Relaxed structures: Pm-3m RuAl(111) on P42/mnm MoO2(101)

7 cells of RuAl(111) on 4 of MoO2(101), with [12-3] along [10-1]; the film is strained by +1.8% and +0.6% in the plane and −0.5% along its normal. The learned potential PET-MAD placed the film on the substrate, for up to three pairs of terminations. DFT then relaxed up to 6 Å on each side of the interface, with the rest of the substrate held and the rest of the film rigid, and the same atoms of each slab alone.

The interface (49 Al, 40 Mo, 80 O and 49 Ru atoms), relaxed in r2SCAN+rVV10:
218
Lattice="0 11.2157 0 -9.8239 -5.6079 0 0 0 35.84" pbc="T T F"
O -8.702 -4.188 6.563
O -8.486 -1.38 6.564
O -3.574 -1.38 6.564
O -8.702 1.42 6.563
O -3.791 1.42 6.563
O -8.486 4.228 6.564
O -3.574 4.228 6.564
O -3.791 7.028 6.563
Mo -7.523 -2.96 7.301
Mo -9.663 -0.155 7.301
Mo -4.751 -0.155 7.301
Mo -7.523 2.648 7.301
Mo -2.611 2.648 7.301
Mo -9.663 5.453 7.301
Mo -4.751 5.453 7.301
Mo -2.611 8.256 7.301
O -6.011 -1.676 7.76
O -6.268 1.129 7.762
O -1.356 1.129 7.762
O -6.011 3.932 7.76
O -1.099 3.932 7.76
O -6.268 6.737 7.762
O -1.356 6.737 7.762
O -1.099 9.54 7.76
O -8.448 -2.546 8.912
O -8.743 0.258 8.915
O -3.831 0.258 8.915
O -8.448 3.062 8.912
O -3.536 3.062 8.912
O -8.743 5.865 8.915
O -3.831 5.866 8.915
O -3.536 8.67 8.912
Mo -7.304 -4.114 9.474
Mo -4.974 -1.311 9.471
Mo -7.304 1.494 9.474
Mo -2.392 1.494 9.474
Mo -4.974 4.297 9.471
Mo -0.062 4.297 9.471
Mo -2.392 7.102 9.474
Mo -0.062 9.905 9.471
O -5.9 -2.975 10.232
O -6.377 -0.17 10.233
O -1.465 -0.17 10.233
O -5.9 2.633 10.232
O -0.988 2.633 10.232
O -6.377 5.438 10.233
O -1.465 5.438 10.233
O -0.988 8.241 10.232
O -8.349 -4.14 11.261
O -8.839 -1.339 11.262
O -3.927 -1.339 11.262
O -8.349 1.468 11.261
O -3.437 1.468 11.261
O -8.839 4.268 11.262
O -3.927 4.268 11.262
O -3.437 7.076 11.261
Mo -7.368 -0.193 12.007
Mo -2.456 -0.193 12.007
Mo -4.912 2.611 12.007
Mo 0 2.611 12.007
Mo -7.368 5.415 12.007
Mo -2.456 5.415 12.007
Mo -4.912 8.219 12.007
Mo 0 8.219 12.007
O -5.974 1.022 12.543
O -1.061 6.62 12.516
O -6.31 -1.784 12.563
O -1.06 1.034 12.6
O -6.294 3.84 12.551
O -1.413 3.815 12.586
O -5.981 6.645 12.585
O -1.403 9.439 12.551
O -8.411 0.235 13.64
O -3.503 0.232 13.639
O -8.773 3.051 13.636
O -8.775 -2.586 13.654
O -3.856 3.058 13.668
O -3.498 5.833 13.668
O -8.405 5.861 13.681
O -3.897 8.642 13.662
Mo -7.319 -1.348 14.201
Mo -2.379 -1.324 14.201
Mo -4.948 1.478 14.169
Mo -7.292 4.297 14.186
Mo -4.999 7.076 14.241
Mo -0.048 7.079 14.154
Mo -0.079 1.458 14.265
Mo -2.386 4.27 14.251
O -0.9 5.344 14.845
O -1.591 8.114 14.824
O -0.954 -0.254 14.906
O -5.874 -0.198 14.88
O -6.437 2.555 14.914
O -6.409 -3.005 15.004
O -5.838 5.349 15.017
O -1.493 2.552 15.059
O -8.968 1.541 15.941
O -3.967 1.47 15.943
O -8.179 4.248 15.95
O -8.354 -1.423 15.989
O -3.371 -1.422 16.026
O -4.059 6.947 16.043
O -8.941 -4.228 16.229
O -3.292 4.223 16.248
Mo -4.728 -0.203 16.724
Mo -7.406 2.446 16.735
Mo -2.528 8.034 16.689
Mo -9.733 -0.17 16.831
Mo -7.494 -2.871 17.027
O -1.576 6.446 17.012
O -0.839 9.195 16.989
Mo -2.568 2.42 17.064
Mo -9.52 5.069 17.058
Mo -4.95 5.414 17.055
O -6.531 0.858 17.197
O -5.941 -1.57 17.341
O -5.573 3.496 17.315
O -6.501 6.675 17.313
O -1.377 0.683 17.411
O -0.823 3.754 17.511
Ru -2.657 4.824 18.145
Ru -9.626 -3.786 18.171
Ru -8.204 0.345 18.344
Ru -7.181 4.098 18.433
Ru -5.297 7.968 18.438
Ru -4.071 0.849 18.602
Ru -1.627 8.986 18.78
Al -4.6 3.292 19.032
Al -5.936 -0.841 19.233
Al -1.734 0.278 19.227
Al -7.338 6.521 19.204
Al -8.886 2.506 19.341
Al -0.26 4.163 19.33
Al -3.181 7.103 19.372
Ru -7.814 -2.342 19.828
Ru -9.296 4.976 19.842
Ru -2.215 2.584 19.932
Ru -5.033 5.584 19.895
Ru -3.565 -1.546 19.983
Ru -6.365 1.673 20.033
Ru -0.852 6.495 20.046
Al -9.712 -3.882 20.895
Al -8.302 0.076 20.942
Al -2.676 4.887 20.939
Al -5.484 8.059 20.93
Al -6.912 4.074 20.957
Al -4.072 0.871 21.091
Al -1.204 8.878 21.174
Ru -4.527 3.294 21.713
Ru -7.374 6.49 21.714
Ru -5.98 -0.737 21.753
Ru -1.731 0.114 21.76
Ru -8.735 2.486 21.801
Ru -0.333 4.087 21.777
Ru -3.167 7.274 21.817
Al -7.821 -2.335 22.584
Al -3.63 -1.514 22.608
Al -6.403 1.686 22.608
Al -2.218 2.489 22.612
Al -9.228 4.907 22.595
Al -5.046 5.674 22.593
Al -0.814 6.483 22.619
Ru -9.7 -3.917 23.462
Ru -5.503 -3.129 23.47
Ru -8.301 0.077 23.475
Ru -4.09 0.886 23.526
Ru -6.897 4.096 23.477
Ru -2.703 4.885 23.478
Ru -1.289 8.907 23.549
Al -5.968 -0.713 24.339
Al -1.757 0.088 24.339
Al -8.774 2.491 24.339
Al -4.564 3.292 24.339
Al -0.354 4.093 24.339
Al -7.371 6.497 24.339
Al -3.161 7.298 24.339
Ru -7.84 -2.314 25.184
Ru -3.63 -1.513 25.184
Ru -6.436 1.692 25.184
Ru -2.226 2.493 25.184
Ru -9.243 4.896 25.184
Ru -5.033 5.697 25.184
Ru -0.823 6.498 25.184
Al -9.713 -3.916 26.047
Al -5.502 -3.115 26.047
Al -8.309 0.089 26.047
Al -4.099 0.891 26.047
Al -6.906 4.095 26.047
Al -2.696 4.896 26.047
Al -1.292 8.902 26.047
Ru -5.971 -0.71 26.871
Ru -1.761 0.091 26.871
Ru -8.778 2.494 26.871
Ru -4.567 3.296 26.871
Ru -0.357 4.097 26.871
Ru -7.374 6.5 26.871
Ru -3.164 7.301 26.871
Al -7.842 -2.312 27.736
Al -3.632 -1.511 27.736
Al -6.439 1.693 27.736
Al -2.228 2.495 27.736
Al -9.245 4.898 27.736
Al -5.035 5.699 27.736
Al -0.825 6.5 27.736
Ru -9.715 -3.913 28.628
Ru -5.505 -3.112 28.628
Ru -8.312 0.093 28.628
Ru -4.101 0.894 28.628
Ru -6.908 4.099 28.628
Ru -2.698 4.9 28.628
Ru -1.294 8.905 28.628
Al -5.976 -0.702 29.324
Al -1.766 0.099 29.324
Al -8.783 2.502 29.324
Al -4.572 3.303 29.324
Al -0.362 4.104 29.324
Al -7.379 6.508 29.324
Al -3.169 7.309 29.324

The strained slab of Pm-3m RuAl(111) alone (49 Al and 49 Ru atoms), relaxed in r2SCAN+rVV10:
98
Lattice="0 11.2157 0 -9.8239 -5.6079 0 0 0 24" pbc="T T F"
Ru -1.273 8.749 6.514
Ru -7.026 4.17 6.553
Ru -8.049 0.273 6.686
Ru -0.211 1.745 6.711
Ru -2.675 4.578 6.722
Ru -5.441 7.788 6.718
Ru -3.976 1.047 6.75
Al -4.825 3.356 7.243
Al -5.843 -0.891 7.299
Al -1.77 -0.186 7.297
Al -8.832 2.576 7.338
Al -0.152 4.223 7.257
Al -7.597 6.494 7.291
Al -3.011 7.175 7.312
Ru -2.258 2.452 7.767
Ru -6.479 1.532 8
Ru -5.092 5.784 7.975
Ru -7.81 -2.343 8.074
Ru -3.638 -1.643 8.103
Ru -0.775 6.461 8.125
Ru -9.284 4.88 8.159
Al -6.935 4.044 8.997
Al -1.29 8.846 9.011
Al -9.683 -3.95 9.089
Al -5.536 -3.113 9.126
Al -8.34 0.005 9.101
Al -4.114 0.775 9.105
Al -2.705 4.908 9.087
Ru -4.591 3.255 9.808
Ru -0.378 4.051 9.838
Ru -5.99 -0.743 9.867
Ru -1.772 0.041 9.852
Ru -8.778 2.449 9.877
Ru -7.379 6.449 9.861
Ru -3.181 7.268 9.863
Al -2.251 2.455 10.644
Al -7.864 -2.359 10.686
Al -3.647 -1.547 10.701
Al -6.441 1.656 10.68
Al -9.262 4.861 10.711
Al -5.045 5.651 10.669
Al -0.84 6.453 10.701
Ru -6.914 4.056 11.525
Ru -1.307 8.864 11.541
Ru -9.741 -3.948 11.562
Ru -8.323 0.052 11.57
Ru -4.109 0.866 11.561
Ru -2.717 4.85 11.553
Ru -5.52 8.058 11.579
Al -5.987 -0.744 12.421
Al -1.776 0.057 12.421
Al -8.793 2.46 12.421
Al -4.583 3.262 12.421
Al -0.373 4.063 12.421
Al -7.39 6.466 12.421
Al -3.18 7.267 12.421
Ru -7.859 -2.345 13.266
Ru -3.649 -1.544 13.266
Ru -6.455 1.661 13.266
Ru -2.245 2.462 13.266
Ru -9.262 4.865 13.266
Ru -5.052 5.666 13.266
Ru -0.842 6.468 13.266
Al -9.732 -3.947 14.129
Al -5.521 -3.146 14.129
Al -8.328 0.059 14.129
Al -4.118 0.86 14.129
Al -6.925 4.065 14.129
Al -2.715 4.866 14.129
Al -1.311 8.871 14.129
Ru -5.99 -0.741 14.953
Ru -1.78 0.06 14.953
Ru -8.797 2.464 14.953
Ru -4.586 3.265 14.953
Ru -0.376 4.066 14.953
Ru -7.393 6.469 14.953
Ru -3.183 7.271 14.953
Al -7.861 -2.343 15.818
Al -3.651 -1.542 15.818
Al -6.458 1.663 15.818
Al -2.247 2.464 15.818
Al -9.264 4.867 15.818
Al -5.054 5.668 15.818
Al -0.844 6.469 15.818
Ru -9.734 -3.943 16.71
Ru -5.524 -3.142 16.71
Ru -8.331 0.062 16.71
Ru -4.12 0.863 16.71
Ru -6.927 4.068 16.71
Ru -2.717 4.869 16.71
Ru -1.313 8.875 16.71
Al -5.995 -0.733 17.406
Al -1.785 0.068 17.406
Al -8.802 2.471 17.406
Al -4.591 3.273 17.406
Al -0.381 4.074 17.406
Al -7.398 6.477 17.406
Al -3.188 7.278 17.406

The interface (49 Al, 40 Mo, 80 O and 49 Ru atoms), relaxed in r2SCAN+rVV10:
218
Lattice="0 11.2157 0 -9.8239 -5.6079 0 0 0 35.84" pbc="T T F"
O -8.702 -4.188 6.517
O -8.486 -1.38 6.518
O -3.574 -1.38 6.518
O -8.702 1.42 6.517
O -3.791 1.42 6.517
O -8.486 4.228 6.518
O -3.574 4.228 6.518
O -3.791 7.028 6.517
Mo -7.523 -2.96 7.255
Mo -9.663 -0.155 7.255
Mo -4.751 -0.155 7.255
Mo -7.523 2.648 7.255
Mo -2.611 2.648 7.255
Mo -9.663 5.453 7.255
Mo -4.751 5.453 7.255
Mo -2.611 8.256 7.255
O -6.011 -1.676 7.714
O -6.268 1.129 7.715
O -1.356 1.129 7.715
O -6.011 3.932 7.714
O -1.099 3.932 7.714
O -6.268 6.737 7.715
O -1.356 6.737 7.715
O -1.099 9.54 7.714
O -8.448 -2.546 8.866
O -8.743 0.258 8.868
O -3.831 0.258 8.868
O -8.448 3.062 8.866
O -3.536 3.062 8.866
O -8.743 5.865 8.868
O -3.831 5.866 8.868
O -3.536 8.67 8.866
Mo -7.304 -4.114 9.428
Mo -4.974 -1.311 9.425
Mo -7.304 1.494 9.428
Mo -2.392 1.494 9.428
Mo -4.974 4.297 9.425
Mo -0.062 4.297 9.425
Mo -2.392 7.102 9.428
Mo -0.062 9.905 9.425
O -5.9 -2.975 10.186
O -6.377 -0.17 10.187
O -1.465 -0.17 10.187
O -5.9 2.633 10.186
O -0.988 2.633 10.186
O -6.377 5.438 10.187
O -1.465 5.438 10.187
O -0.988 8.241 10.186
O -8.349 -4.14 11.215
O -8.839 -1.339 11.216
O -3.927 -1.339 11.216
O -8.349 1.468 11.215
O -3.437 1.468 11.215
O -8.839 4.268 11.216
O -3.927 4.268 11.216
O -3.437 7.076 11.215
Mo -7.368 -0.193 11.96
Mo -2.456 -0.193 11.96
Mo -4.912 2.611 11.96
Mo 0 2.611 11.96
Mo -7.368 5.415 11.96
Mo -2.456 5.415 11.96
Mo -4.912 8.219 11.96
Mo 0 8.219 11.96
O -6.294 -1.774 12.509
O -5.961 1.013 12.497
O -1.054 1.028 12.499
O -6.309 3.833 12.538
O -1.394 3.833 12.515
O -1.065 6.635 12.519
O -1.393 9.434 12.486
O -5.973 6.646 12.556
O -8.762 -2.57 13.597
O -8.409 0.243 13.6
O -3.486 0.232 13.613
O -8.793 3.048 13.61
O -3.879 3.041 13.607
O -8.414 5.85 13.609
O -3.518 5.851 13.631
O -3.858 8.646 13.605
Mo -2.379 -1.341 14.132
Mo -4.974 1.455 14.141
Mo -7.301 -1.33 14.157
Mo -0.065 1.49 14.168
Mo -7.363 4.255 14.171
Mo -2.429 4.261 14.155
Mo -4.974 7.113 14.21
Mo -0.054 7.075 14.161
O -0.899 -0.278 14.821
O -6.464 2.5 14.82
O -1.521 2.549 14.791
O -6.372 -2.995 14.894
O -5.826 -0.259 14.92
O -0.918 5.36 14.9
O -1.519 8.174 14.899
O -5.919 5.421 14.972
O -8.315 -1.313 15.937
O -3.284 -1.348 15.948
O -8.926 -4.087 15.985
O -8.88 1.453 15.959
O -4.061 1.462 15.983
O -3.48 4.258 15.993
O -8.323 4.236 16.066
O -4.028 7.056 16.155
Mo -9.806 -0.266 16.747
Mo -7.408 2.422 16.75
Mo -4.921 5.345 16.712
Mo -9.749 5.414 16.745
Mo -4.665 -0.26 16.788
Mo -2.437 8.262 16.838
Mo -7.593 -2.887 16.916
Mo -2.651 2.546 16.859
O -1.618 0.864 16.993
O -5.918 3.634 16.97
O -1.154 3.768 16.968
O -1.4 6.663 17.108
O -5.921 -1.786 17.33
O -6.378 0.754 17.334
O -6.613 6.584 17.398
O -0.733 9.269 17.432
Al -6.863 -0.636 18.468
Al -2.396 0.221 18.519
Al -9.601 2.532 18.495
Al -5.315 3.351 18.621
Al -8.046 6.343 18.583
Al -3.965 7.361 18.633
Al -1.057 3.959 18.727
Ru -4.315 -1.403 18.983
Ru -8.509 -2.379 19.11
Ru -1.607 6.497 19.082
Ru -7.363 1.803 19.159
Ru -3.059 2.544 19.235
Ru -5.677 5.785 19.197
Ru -0.103 10.566 19.22
Al -9.096 0.07 20.147
Al -4.859 0.93 20.198
Al -0.637 1.709 20.225
Al -7.64 4.146 20.218
Al -3.438 4.938 20.196
Al -2.076 8.919 20.179
Al -6.237 -3.076 20.259
Ru -6.69 -0.66 20.885
Ru -2.53 0.114 20.941
Ru -9.522 2.525 20.939
Ru -5.34 3.351 21.003
Ru -1.125 4.147 21.047
Ru -8.13 6.554 20.984
Ru -3.886 7.341 21.026
Al -4.379 -1.47 21.845
Al -8.581 -2.271 21.87
Al -7.189 1.734 21.882
Al -2.995 2.513 21.907
Al -5.79 5.741 21.883
Al -1.564 6.55 21.872
Al -0.184 10.543 21.887
Ru -6.241 -3.066 22.734
Ru -9.04 0.128 22.697
Ru -4.861 0.922 22.721
Ru -0.647 1.736 22.729
Ru -7.679 4.14 22.735
Ru -3.447 4.932 22.735
Ru -2.046 8.948 22.717
Al -6.724 -0.666 23.536
Al -2.511 0.137 23.541
Al -9.539 2.531 23.543
Al -5.325 3.337 23.562
Al -1.1 4.147 23.579
Al -8.124 6.555 23.559
Al -3.908 7.344 23.572
Ru -8.593 -2.264 24.441
Ru -4.383 -1.463 24.441
Ru -7.19 1.741 24.441
Ru -2.98 2.543 24.441
Ru -5.787 5.747 24.441
Ru -1.576 6.548 24.441
Ru -0.173 10.554 24.441
Al -6.255 -3.064 25.311
Al -9.062 0.14 25.311
Al -4.852 0.941 25.311
Al -0.641 1.742 25.311
Al -7.659 4.146 25.311
Al -3.448 4.947 25.311
Al -2.045 8.953 25.311
Ru -6.722 -0.66 26.121
Ru -2.512 0.141 26.121
Ru -9.529 2.544 26.121
Ru -5.319 3.345 26.121
Ru -1.109 4.146 26.121
Ru -8.126 6.55 26.121
Ru -3.915 7.351 26.121
Al -8.597 -2.26 26.942
Al -4.386 -1.459 26.942
Al -7.193 1.745 26.942
Al -2.983 2.547 26.942
Al -5.79 5.751 26.942
Al -1.58 6.552 26.942
Al -0.176 10.558 26.942
Ru -6.261 -3.058 27.936
Ru -9.068 0.146 27.936
Ru -4.858 0.947 27.936
Ru -0.647 1.748 27.936
Ru -7.664 4.152 27.936
Ru -3.454 4.953 27.936
Ru -2.051 8.959 27.936
Al -6.733 -0.648 28.673
Al -2.522 0.153 28.673
Al -9.54 2.557 28.673
Al -5.329 3.358 28.673
Al -1.119 4.159 28.673
Al -8.136 6.562 28.673
Al -3.926 7.363 28.673
Ru -8.605 -2.242 29.343
Ru -4.395 -1.441 29.343
Ru -7.202 1.764 29.343
Ru -2.992 2.565 29.343
Ru -5.799 5.769 29.343
Ru -1.588 6.57 29.343
Ru -0.185 10.576 29.343

The strained slab of Pm-3m RuAl(111) alone (49 Al and 49 Ru atoms), relaxed in r2SCAN+rVV10:
98
Lattice="0 11.2157 0 -9.8239 -5.6079 0 0 0 24" pbc="T T F"
Al -6.715 -0.686 6.633
Al -2.504 0.115 6.633
Al -9.521 2.519 6.632
Al -5.311 3.32 6.633
Al -1.101 4.121 6.633
Al -8.118 6.524 6.633
Al -3.908 7.325 6.633
Ru -8.593 -2.278 7.298
Ru -4.383 -1.477 7.298
Ru -7.189 1.727 7.298
Ru -2.979 2.528 7.298
Ru -5.786 5.733 7.298
Ru -1.576 6.535 7.298
Ru -0.172 10.54 7.298
Al -6.251 -3.08 8.215
Al -9.057 0.124 8.215
Al -4.847 0.925 8.215
Al -0.637 1.726 8.215
Al -7.654 4.13 8.215
Al -3.444 4.931 8.215
Al -2.04 8.937 8.215
Ru -6.719 -0.674 9.062
Ru -2.509 0.127 9.062
Ru -9.526 2.531 9.062
Ru -5.316 3.332 9.062
Ru -1.106 4.133 9.062
Ru -8.123 6.536 9.062
Ru -3.912 7.338 9.062
Al -8.592 -2.276 9.882
Al -4.382 -1.475 9.883
Al -7.189 1.729 9.883
Al -2.979 2.53 9.883
Al -5.785 5.735 9.882
Al -1.575 6.536 9.883
Al -0.172 10.542 9.883
Ru -6.255 -3.076 10.751
Ru -9.062 0.129 10.751
Ru -4.852 0.93 10.751
Ru -0.641 1.731 10.751
Ru -7.658 4.134 10.751
Ru -3.448 4.935 10.751
Ru -2.045 8.941 10.751
Al -6.723 -0.669 11.595
Al -2.513 0.133 11.595
Al -9.53 2.536 11.595
Al -5.32 3.337 11.595
Al -1.109 4.138 11.595
Al -8.127 6.542 11.595
Al -3.916 7.343 11.595
Ru -8.592 -2.268 12.47
Ru -4.382 -1.467 12.47
Ru -7.189 1.738 12.47
Ru -2.979 2.539 12.47
Ru -5.785 5.744 12.47
Ru -1.575 6.545 12.47
Ru -0.172 10.55 12.47
Al -6.254 -3.068 13.339
Al -9.061 0.137 13.339
Al -4.851 0.938 13.339
Al -0.64 1.739 13.339
Al -7.657 4.142 13.339
Al -3.447 4.944 13.339
Al -2.044 8.949 13.339
Ru -6.721 -0.664 14.15
Ru -2.511 0.137 14.15
Ru -9.528 2.541 14.15
Ru -5.318 3.342 14.15
Ru -1.107 4.143 14.15
Ru -8.124 6.546 14.15
Ru -3.914 7.348 14.15
Al -8.596 -2.264 14.971
Al -4.385 -1.462 14.971
Al -7.192 1.742 14.971
Al -2.982 2.543 14.971
Al -5.789 5.748 14.971
Al -1.579 6.549 14.971
Al -0.175 10.554 14.971
Ru -6.26 -3.062 15.965
Ru -9.067 0.143 15.965
Ru -4.856 0.944 15.965
Ru -0.646 1.745 15.965
Ru -7.663 4.149 15.965
Ru -3.453 4.95 15.965
Ru -2.05 8.955 15.965
Al -6.732 -0.651 16.702
Al -2.521 0.15 16.702
Al -9.538 2.553 16.702
Al -5.328 3.354 16.702
Al -1.118 4.155 16.702
Al -8.135 6.559 16.702
Al -3.925 7.36 16.702
Ru -8.604 -2.245 17.371
Ru -4.394 -1.444 17.371
Ru -7.201 1.76 17.371
Ru -2.991 2.561 17.371
Ru -5.798 5.766 17.371
Ru -1.587 6.567 17.371
Ru -0.184 10.573 17.371
